Relaxed structures: Ge/GaAs0.375P0.375Sb0.25 on GaAs(110)

Each layer is strained to the substrate's lattice, and an alloy is one quasirandom cell.

Bulk GaAs0.375P0.375Sb0.25, strained in its (110) plane (6 As, 16 Ga, 6 P and 4 Sb atoms), relaxed in r2SCAN+rVV10:
32
Lattice="7.9917 0 0 0 11.302 0 0 0 8.0631" pbc="T T T"
Ga 0.117 0.046 1.004
Ga 3.896 0.135 0.975
P 2.022 4.22 1.019
P 5.951 4.221 1.019
Ga 3.955 5.622 1.017
As 2.048 9.903 1.017
Sb 5.963 9.89 1.015
Ga 0.009 5.471 1.075
Ga 5.978 2.79 2.894
As 0.057 1.469 3.001
As 3.949 1.47 3.004
Ga 2.029 2.935 3.019
As 0.055 6.997 2.99
P 3.936 6.994 3.007
Ga 5.933 8.267 3.023
Ga 2.06 8.465 2.999
Ga 0.095 0.08 5.046
P 2.051 4.217 5.032
Sb 5.972 4.229 5.034
Ga 0.168 5.582 4.953
Ga 3.857 5.731 5.038
As 2.047 9.91 5.031
Sb 5.964 9.893 5.029
Ga 3.921 0.163 5.077
As 0.049 1.475 7.081
P 3.946 1.482 7.082
Ga 2.048 2.918 7.067
Sb 0.036 7.013 7.072
P 3.908 6.992 7.076
Ga 5.822 8.327 7.051
Ga 2.117 8.538 7.076
Ga 5.942 2.782 7.188

A superlattice of the two layers (12 As, 32 Ga, 64 Ge, 12 P and 8 Sb atoms), relaxed in r2SCAN:
128
Lattice="7.9917 0 0 0 11.302 0 0 0 32.1135" pbc="T T T"
Ge 0.007 0.008 0.991
Ge 3.984 0.101 1.002
Ge 2.021 4.232 0.97
Ge 5.959 4.226 0.985
Ge 3.978 5.698 0.965
Ge 5.953 9.941 0.99
Ge 2.034 9.952 0.985
Ge 0.001 5.571 1.128
Ge 4.001 1.501 3.013
Ge 7.98 1.491 2.965
Ge 2.005 2.891 3.006
Ge 5.98 2.917 3.038
Ge 7.98 7.141 3.008
Ge 4 7.151 2.96
Ge 1.997 8.556 2.993
Ge 5.988 8.579 3.014
Ge 3.992 0.057 4.991
Ge 7.988 0.081 4.981
Ge 1.988 4.318 4.997
Ge 5.998 4.324 5.028
Ge 3.992 5.726 4.968
Ge 7.99 5.744 5.015
Ge 1.988 9.955 5.004
Ge 5.997 9.959 5.021
Ge 0 1.496 6.988
Ge 3.99 1.492 6.985
Ge 1.996 2.912 7.004
Ge 5.989 2.907 7.02
Ge 0.001 7.138 7.015
Ge 3.99 7.134 6.982
Ge 5.992 8.544 7.006
Ge 1.994 8.553 7.011
Ge 3.994 0.08 8.987
Ge 7.99 0.077 8.988
Ge 1.998 4.309 9.02
Ge 5.99 4.311 9.028
Ge 0 5.724 9.006
Ge 3.992 5.73 8.997
Ge 1.998 9.97 9.007
Ge 5.989 9.97 8.983
Ge 3.996 1.472 11
Ge 7.989 1.473 11.001
Ge 1.998 2.879 11.016
Ge 5.991 2.889 11.026
Ge 3.996 7.149 10.998
Ge 7.989 7.152 10.986
Ge 1.997 8.565 11.015
Ge 5.992 8.57 10.978
Ge 0 0.098 13.031
Ge 3.994 0.093 13.023
Ge 1.996 4.316 12.999
Ge 5.996 4.319 13.015
Ge 0.008 5.722 12.96
Ge 3.988 5.719 12.989
Ge 1.996 9.973 13.03
Ge 5.994 9.974 12.976
Ge 5.996 8.412 14.845
Ge 3.984 1.487 15.044
Ge 2.001 2.914 15.017
Ge 5.993 2.897 15.022
Ge 0.007 7.032 15.001
Ge 3.993 7.034 15.043
Ge 1.999 8.461 14.968
Ge 0.015 1.484 15.063
Ga 0.007 5.549 16.941
Ga 0.107 0.031 17.013
Ga 3.896 0.03 16.98
P 2 4.218 17.01
P 5.992 4.201 16.998
Ga 3.986 5.579 17.033
As 2.005 9.82 17.008
Sb 5.993 9.817 17.015
Ga 5.988 2.707 18.845
As 0.064 1.4 19.027
As 3.941 1.397 18.989
Ga 2.016 2.879 18.993
As 0.063 6.92 18.974
P 3.929 6.911 19.036
Ga 5.936 8.158 19
Ga 2.055 8.384 18.994
Ga 0.167 5.495 20.929
P 2.055 4.142 21.018
Sb 5.965 4.149 20.993
As 2.054 9.848 21.01
Sb 5.96 9.828 20.986
Ga 0.098 0.006 21.052
Ga 3.922 0.11 21.07
Ga 3.856 5.658 21.052
Ga 2.047 2.84 23.047
Sb 0.033 6.944 23.042
Ga 5.822 8.269 23.026
Ga 2.118 8.468 23.047
As 0.048 1.4 23.076
P 3.947 1.409 23.077
P 3.912 6.929 23.072
Ga 5.943 2.707 23.154
Ga 3.899 0.06 25.028
P 2.023 4.154 25.047
P 5.953 4.152 25.039
Ga 0.009 5.402 25.114
Ga 3.959 5.549 25.058
As 2.048 9.83 25.051
Sb 5.967 9.814 25.073
Ga 0.118 11.277 25.059
Ga 5.98 2.727 26.914
As 0.059 1.406 27.044
As 3.949 1.41 27.047
Ga 2.027 2.878 27.044
As 0.057 6.912 27.045
P 3.938 6.915 27.042
Ga 2.06 8.379 27.02
Ga 5.936 8.178 27.08
Ga 0.165 5.512 29.03
As 2.051 9.82 29.033
Ga 3.925 0.063 29.093
P 2.058 4.151 29.058
Sb 5.974 4.151 29.062
Ga 3.873 5.667 29.077
Sb 5.968 9.8 29.092
Ga 0.098 11.275 29.053
As 0.038 1.384 31.069
P 3.956 1.378 31.099
Ga 2.052 2.839 31.076
Sb 0.029 7.039 31.113
P 3.935 7.009 31.083
Ga 2.135 8.546 31.137
Ga 5.939 2.687 31.201
Ga 5.825 8.399 31.25
